Relaxed surfaces of Ga6Zn2AlNi9 (P1)

Miller indices refer to the conventional cell with roughly a = 6.4 Å, b = 6.4 Å, c = 6.4 Å, alpha = 66.3°, beta = 66.3°, gamma = 66.3°. A slab's termination, or an adsorbate's site, needn't be the most stable one. Unless it was free, the lattice is the bulk crystal's, which may come from another functional.

A (321) slab with H added as an adsorbate (Al5Ga30HNi45Zn10), relaxed in r2SCAN with the first 54 atoms held:
91
Lattice="9.5315 0 0 4.3538 11.0095 0 0 0 22.1974" pbc="T T F"
Ga 9.531 0.035 5.599
Ga 7.771 3.664 5.607
Zn 2.585 1.255 5.71
Ga 5.152 2.455 5.659
Ga 10.407 4.887 5.652
Ga 3.512 6.152 5.705
Al 6.092 7.342 5.708
Zn 8.648 8.558 5.686
Ga 11.252 9.759 5.655
Ni 4.838 0.043 5.914
Ni 7.375 1.236 5.905
Ni 9.895 2.461 5.898
Ni 3.041 3.733 5.874
Ni 5.642 4.888 5.891
Ni 8.213 6.062 5.916
Ni 10.89 7.324 5.881
Ni 3.914 8.597 5.88
Ni 6.404 9.762 5.923
Ga 7.802 10.402 7.746
Ni 1.293 0.632 7.835
Ga 6.074 0.611 7.834
Ni 6.497 3.036 7.808
Al 1.749 3.079 7.781
Zn 4.314 4.283 7.836
Ni 9.11 4.3 7.832
Ga 6.908 5.473 7.833
Ni 4.805 6.749 7.841
Ga 9.554 6.762 7.772
Zn 12.138 7.985 7.839
Ga 5.152 9.182 7.846
Ni 12.568 10.44 7.802
Ni 3.885 1.822 7.873
Ga 8.673 1.863 7.866
Ni 11.67 5.51 7.852
Ni 7.363 7.951 7.861
Ni 9.949 9.189 7.872
Ni 4.759 0.033 9.82
Zn 9.496 0.005 9.845
Ga 5.205 2.511 9.813
Ni 9.995 2.479 9.846
Zn 7.786 3.708 9.846
Ga 3.454 6.126 9.797
Ni 8.232 6.168 9.799
Ni 10.826 7.353 9.84
Ni 6.522 9.78 9.796
Al 11.303 9.799 9.831
Ga 2.559 1.209 9.854
Ni 7.31 1.231 9.856
Ni 3.009 3.678 9.872
Ni 5.604 4.933 9.882
Ga 10.349 4.902 9.851
Ga 6.077 7.347 9.858
Ni 3.903 8.548 9.88
Ga 8.686 8.6 9.901
Ga 6.02 0.616 11.845
Ni 3.904 1.901 11.812
Al 6.97 5.526 11.849
Ni 11.697 5.516 11.813
Zn 9.494 6.732 11.849
Ni 4.767 6.775 11.836
Ni 7.328 7.974 11.849
Ga 5.223 9.253 11.835
Ni 1.273 0.661 11.862
Ga 8.623 1.841 11.852
Ga 1.71 3.068 11.88
Ni 6.463 3.065 11.853
Ga 4.342 4.339 11.94
Ni 9.091 4.268 11.872
Ga 12.104 7.951 11.897
Ni 9.997 9.215 11.856
Zn 7.814 10.45 11.892
Ni 12.541 10.416 11.882
Ni 7.315 1.159 13.827
Ni 9.906 2.464 13.786
Ni 2.946 3.687 13.772
Ni 5.72 4.971 13.786
Ni 8.209 6.125 13.817
Ni 10.757 7.336 13.797
Ni 3.974 8.626 13.764
Ni 6.487 9.786 13.802
Al 2.619 1.233 13.924
Ni 9.223 11.007 13.853
Zn 5.13 2.531 14.015
Ga 7.755 3.67 14.022
Ga 10.384 4.926 14.037
Zn 3.456 6.151 13.994
Ga 8.645 8.581 13.978
Ga 11.33 9.699 14.039
Ga 0.024 0.043 14.086
Ga 6.056 7.349 14.052
H 5.913 0.939 14.749

A (321) slab with H added as an adsorbate (Al5Ga30HNi45Zn10), relaxed in r2SCAN with the first 54 atoms held:
91
Lattice="9.5315 0 0 4.3538 11.0095 0 0 0 22.1974" pbc="T T F"
Ga 9.531 0.035 5.599
Ga 7.771 3.664 5.607
Zn 2.585 1.255 5.71
Ga 5.152 2.455 5.659
Ga 10.407 4.887 5.652
Ga 3.512 6.152 5.705
Al 6.092 7.342 5.708
Zn 8.648 8.558 5.686
Ga 11.252 9.759 5.655
Ni 4.838 0.043 5.914
Ni 7.375 1.236 5.905
Ni 9.895 2.461 5.898
Ni 3.041 3.733 5.874
Ni 5.642 4.888 5.891
Ni 8.213 6.062 5.916
Ni 10.89 7.324 5.881
Ni 3.914 8.597 5.88
Ni 6.404 9.762 5.923
Ga 7.802 10.402 7.746
Ni 1.293 0.632 7.835
Ga 6.074 0.611 7.834
Ni 6.497 3.036 7.808
Al 1.749 3.079 7.781
Zn 4.314 4.283 7.836
Ni 9.11 4.3 7.832
Ga 6.908 5.473 7.833
Ni 4.805 6.749 7.841
Ga 9.554 6.762 7.772
Zn 12.138 7.985 7.839
Ga 5.152 9.182 7.846
Ni 12.568 10.44 7.802
Ni 3.885 1.822 7.873
Ga 8.673 1.863 7.866
Ni 11.67 5.51 7.852
Ni 7.363 7.951 7.861
Ni 9.949 9.189 7.872
Ni 4.759 0.033 9.82
Zn 9.496 0.005 9.845
Ga 5.205 2.511 9.813
Ni 9.995 2.479 9.846
Zn 7.786 3.708 9.846
Ga 3.454 6.126 9.797
Ni 8.232 6.168 9.799
Ni 10.826 7.353 9.84
Ni 6.522 9.78 9.796
Al 11.303 9.799 9.831
Ga 2.559 1.209 9.854
Ni 7.31 1.231 9.856
Ni 3.009 3.678 9.872
Ni 5.604 4.933 9.882
Ga 10.349 4.902 9.851
Ga 6.077 7.347 9.858
Ni 3.903 8.548 9.88
Ga 8.686 8.6 9.901
Ni 3.881 1.89 11.82
Ga 8.651 1.868 11.845
Ga 1.714 3.073 11.847
Ni 11.699 5.507 11.822
Ni 4.755 6.765 11.824
Ga 5.203 9.246 11.834
Ni 9.995 9.22 11.846
Ga 6.029 0.63 11.886
Ni 1.274 0.671 11.878
Ni 6.472 3.08 11.85
Ni 9.107 4.285 11.895
Al 6.963 5.527 11.85
Zn 9.497 6.754 11.857
Ni 7.314 7.973 11.86
Ga 12.1 7.968 11.887
Zn 7.792 10.429 11.852
Ni 12.552 10.43 11.859
Ga 4.33 4.322 11.984
Ni 7.402 1.257 13.782
Ni 9.97 2.527 13.833
Ni 2.85 3.668 13.824
Ni 5.724 4.977 13.796
Ni 8.178 6.164 13.82
Ni 10.785 7.45 13.803
Ni 3.914 8.647 13.765
Ni 6.456 9.786 13.792
Ni 9.123 10.988 13.793
Al 2.645 1.183 13.917
Zn 5.157 2.472 13.987
Ga 7.762 3.696 14.046
Ga 10.356 5.06 13.989
Zn 3.444 6.161 13.988
Ga 8.626 8.598 13.981
Ga 9.544 0.06 14.069
Ga 6.008 7.362 14.054
Ga 11.291 9.844 14.087
H 1.844 2.729 14.766

A (321) slab with CH3 added as an adsorbate (Al5CGa30H3Ni45Zn10), relaxed in r2SCAN with the first 54 atoms held:
94
Lattice="9.5315 0 0 4.3538 11.0095 0 0 0 22.1974" pbc="T T F"
Ga 0.023 0.056 5.615
Ga 6.029 7.351 5.648
Ga 11.284 9.81 5.62
Zn 5.162 2.456 5.69
Ga 7.756 3.679 5.656
Ga 10.395 4.958 5.669
Zn 3.452 6.163 5.703
Ga 8.634 8.578 5.715
Al 2.617 1.239 5.753
Ni 7.396 1.233 5.923
Ni 9.921 2.483 5.916
Ni 2.952 3.687 5.919
Ni 5.709 4.962 5.905
Ni 8.197 6.128 5.878
Ni 10.774 7.39 5.896
Ni 3.936 8.65 5.929
Ni 6.476 9.788 5.902
Ni 9.115 10.981 5.899
Ga 6.025 0.611 7.812
Ni 1.275 0.665 7.83
Ga 1.721 3.078 7.819
Ni 6.472 3.066 7.845
Ga 4.344 4.328 7.754
Ni 9.094 4.28 7.819
Al 6.962 5.523 7.845
Zn 9.498 6.734 7.837
Ni 7.32 7.965 7.842
Ga 12.1 7.968 7.798
Zn 7.792 10.433 7.839
Ni 12.555 10.417 7.834
Ni 3.897 1.885 7.887
Ga 8.643 1.854 7.871
Ni 11.704 5.525 7.893
Ni 4.76 6.771 7.87
Ga 5.214 9.246 7.861
Ni 9.991 9.204 7.855
Ga 2.559 1.209 9.844
Ni 7.31 1.231 9.842
Ni 3.009 3.678 9.825
Ni 5.604 4.933 9.815
Ga 10.349 4.902 9.846
Ga 6.077 7.347 9.839
Ni 3.903 8.548 9.817
Ga 8.686 8.6 9.796
Ni 4.759 0.033 9.878
Zn 9.496 0.005 9.853
Ga 5.205 2.511 9.885
Ni 9.995 2.479 9.851
Zn 7.786 3.708 9.851
Ga 3.454 6.126 9.9
Ni 8.232 6.168 9.899
Ni 10.826 7.353 9.858
Ni 6.522 9.78 9.901
Al 11.303 9.799 9.866
Ni 3.898 1.771 11.821
Ga 8.686 1.842 11.827
Ga 6.927 5.424 11.85
Ni 11.681 5.48 11.832
Ni 9.967 9.174 11.81
Ni 1.313 0.565 11.887
Ga 6.094 0.58 11.855
Al 1.768 3.04 11.9
Ni 6.502 3 11.894
Zn 4.315 4.241 11.853
Ni 9.136 4.273 11.866
Ni 4.828 6.712 11.872
Ga 9.58 6.746 11.916
Ni 7.363 7.91 11.857
Zn 12.169 7.961 11.887
Ga 5.166 9.137 11.854
Ni 12.595 10.392 11.918
Ga 7.793 10.35 12.005
Ni 4.878 0.016 13.781
Ni 7.358 1.233 13.792
Ni 9.934 2.484 13.798
Ni 3.037 3.671 13.821
Ni 5.641 4.837 13.79
Ni 8.246 6.024 13.754
Ni 10.913 7.281 13.825
Ga 3.508 6.086 13.942
Ni 3.945 8.6 13.905
Ni 6.339 9.711 13.873
Ga 9.496 0.114 13.997
Zn 2.603 1.216 13.981
Ga 5.148 2.422 14.046
Al 6.136 7.242 13.952
Zn 8.698 8.519 13.959
Ga 11.26 9.727 14.045
Ga 7.782 3.644 14.084
Ga 10.432 4.873 14.057
C 5.52 8.573 15.535
H 4.485 8.687 15.902
H 6.087 9.444 15.909
H 5.923 7.714 16.094

A (321) slab with CH3 added as an adsorbate (Al5CGa30H3Ni45Zn10), relaxed in r2SCAN with the first 54 atoms held:
94
Lattice="9.5315 0 0 4.3538 11.0095 0 0 0 22.1974" pbc="T T F"
Ga 9.531 0.035 5.599
Ga 7.771 3.664 5.607
Zn 2.585 1.255 5.71
Ga 5.152 2.455 5.659
Ga 10.407 4.887 5.652
Ga 3.512 6.152 5.705
Al 6.092 7.342 5.708
Zn 8.648 8.558 5.686
Ga 11.252 9.759 5.655
Ni 4.838 0.043 5.914
Ni 7.375 1.236 5.905
Ni 9.895 2.461 5.898
Ni 3.041 3.733 5.874
Ni 5.642 4.888 5.891
Ni 8.213 6.062 5.916
Ni 10.89 7.324 5.881
Ni 3.914 8.597 5.88
Ni 6.404 9.762 5.923
Ga 7.802 10.402 7.746
Ni 1.293 0.632 7.835
Ga 6.074 0.611 7.834
Ni 6.497 3.036 7.808
Al 1.749 3.079 7.781
Zn 4.314 4.283 7.836
Ni 9.11 4.3 7.832
Ga 6.908 5.473 7.833
Ni 4.805 6.749 7.841
Ga 9.554 6.762 7.772
Zn 12.138 7.985 7.839
Ga 5.152 9.182 7.846
Ni 12.568 10.44 7.802
Ni 3.885 1.822 7.873
Ga 8.673 1.863 7.866
Ni 11.67 5.51 7.852
Ni 7.363 7.951 7.861
Ni 9.949 9.189 7.872
Ni 4.759 0.033 9.82
Zn 9.496 0.005 9.845
Ga 5.205 2.511 9.813
Ni 9.995 2.479 9.846
Zn 7.786 3.708 9.846
Ga 3.454 6.126 9.797
Ni 8.232 6.168 9.799
Ni 10.826 7.353 9.84
Ni 6.522 9.78 9.796
Al 11.303 9.799 9.831
Ga 2.559 1.209 9.854
Ni 7.31 1.231 9.856
Ni 3.009 3.678 9.872
Ni 5.604 4.933 9.882
Ga 10.349 4.902 9.851
Ga 6.077 7.347 9.858
Ni 3.903 8.548 9.88
Ga 8.686 8.6 9.901
Ni 3.886 1.873 11.83
Ni 6.483 3.076 11.836
Ni 2.18 5.484 11.828
Al 6.971 5.52 11.842
Ni 4.761 6.75 11.822
Ga 5.202 9.233 11.83
Ni 10.001 9.21 11.845
Zn 7.797 10.417 11.847
Ga 6.038 0.621 11.874
Ni 1.286 0.662 11.893
Ga 8.662 1.857 11.856
Ga 1.724 3.06 11.872
Ni 9.109 4.264 11.898
Zn 9.5 6.744 11.855
Ni 7.314 7.964 11.858
Ga 12.104 7.954 11.879
Ni 12.55 10.416 11.853
Ga 4.327 4.303 11.999
Ni 7.4 1.237 13.781
Ni 5.738 4.982 13.787
Ni 8.167 6.167 13.818
Ni 10.793 7.46 13.801
Ni 3.905 8.625 13.762
Ni 6.459 9.784 13.783
Ni 9.129 10.987 13.776
Al 2.648 1.186 13.928
Zn 5.192 2.461 13.95
Ni 9.948 2.525 13.863
Ni 2.845 3.674 13.876
Ga 10.342 5.084 13.936
Ga 9.529 0.026 14.024
Ga 7.755 3.69 14.041
Zn 3.448 6.161 13.978
Ga 8.627 8.599 13.976
Ga 6.008 7.364 14.055
Ga 11.289 9.839 14.096
C 2.031 2.532 15.514
H 10.522 2.639 15.866
H 2.583 3.407 15.902
H 2.433 1.676 16.078

A (321) slab with CH3 added as an adsorbate (Al5CGa30H3Ni45Zn10), relaxed in r2SCAN with the first 54 atoms held:
94
Lattice="9.5315 0 0 4.3538 11.0095 0 0 0 22.1974" pbc="T T F"
Ga 9.531 0.035 5.599
Ga 7.771 3.664 5.607
Zn 2.585 1.255 5.71
Ga 5.152 2.455 5.659
Ga 10.407 4.887 5.652
Ga 3.512 6.152 5.705
Al 6.092 7.342 5.708
Zn 8.648 8.558 5.686
Ga 11.252 9.759 5.655
Ni 4.838 0.043 5.914
Ni 7.375 1.236 5.905
Ni 9.895 2.461 5.898
Ni 3.041 3.733 5.874
Ni 5.642 4.888 5.891
Ni 8.213 6.062 5.916
Ni 10.89 7.324 5.881
Ni 3.914 8.597 5.88
Ni 6.404 9.762 5.923
Ga 7.802 10.402 7.746
Ni 1.293 0.632 7.835
Ga 6.074 0.611 7.834
Ni 6.497 3.036 7.808
Al 1.749 3.079 7.781
Zn 4.314 4.283 7.836
Ni 9.11 4.3 7.832
Ga 6.908 5.473 7.833
Ni 4.805 6.749 7.841
Ga 9.554 6.762 7.772
Zn 12.138 7.985 7.839
Ga 5.152 9.182 7.846
Ni 12.568 10.44 7.802
Ni 3.885 1.822 7.873
Ga 8.673 1.863 7.866
Ni 11.67 5.51 7.852
Ni 7.363 7.951 7.861
Ni 9.949 9.189 7.872
Ni 4.759 0.033 9.82
Zn 9.496 0.005 9.845
Ga 5.205 2.511 9.813
Ni 9.995 2.479 9.846
Zn 7.786 3.708 9.846
Ga 3.454 6.126 9.797
Ni 8.232 6.168 9.799
Ni 10.826 7.353 9.84
Ni 6.522 9.78 9.796
Al 11.303 9.799 9.831
Ga 2.559 1.209 9.854
Ni 7.31 1.231 9.856
Ni 3.009 3.678 9.872
Ni 5.604 4.933 9.882
Ga 10.349 4.902 9.851
Ga 6.077 7.347 9.858
Ni 3.903 8.548 9.88
Ga 8.686 8.6 9.901
Ni 3.912 1.875 11.807
Ga 8.649 1.864 11.821
Ni 2.19 5.522 11.819
Ni 4.761 6.763 11.84
Ni 7.316 7.951 11.847
Ni 9.977 9.193 11.85
Ga 5.224 9.256 11.826
Zn 7.779 10.423 11.843
Ga 6.029 0.592 11.879
Ni 1.275 0.69 11.852
Ni 6.456 3.047 11.862
Ga 1.773 3.105 11.946
Ga 4.351 4.322 11.918
Ni 9.103 4.278 11.866
Al 6.934 5.501 11.898
Zn 9.491 6.725 11.855
Ga 12.095 7.985 11.896
Ni 12.566 10.427 11.867
Ni 7.396 1.229 13.761
Ni 9.92 2.489 13.779
Ni 8.194 6.124 13.827
Ni 10.734 7.414 13.795
Ni 3.955 8.704 13.762
Ni 6.473 9.796 13.793
Ni 9.09 10.959 13.78
Al 2.607 1.239 13.899
Ni 3.097 3.783 13.911
Ni 5.588 4.945 13.899
Zn 3.398 6.294 13.933
Zn 5.183 2.384 13.995
Ga 7.758 3.685 13.986
Ga 10.399 4.966 14
Ga 6.03 7.359 14.02
Ga 8.608 8.575 13.989
Ga 9.561 0.082 14.093
Ga 11.276 9.819 14.071
C 4.48 3.901 15.559
H 5.113 4.761 15.852
H 3.493 4.094 16.002
H 4.889 3.044 16.109
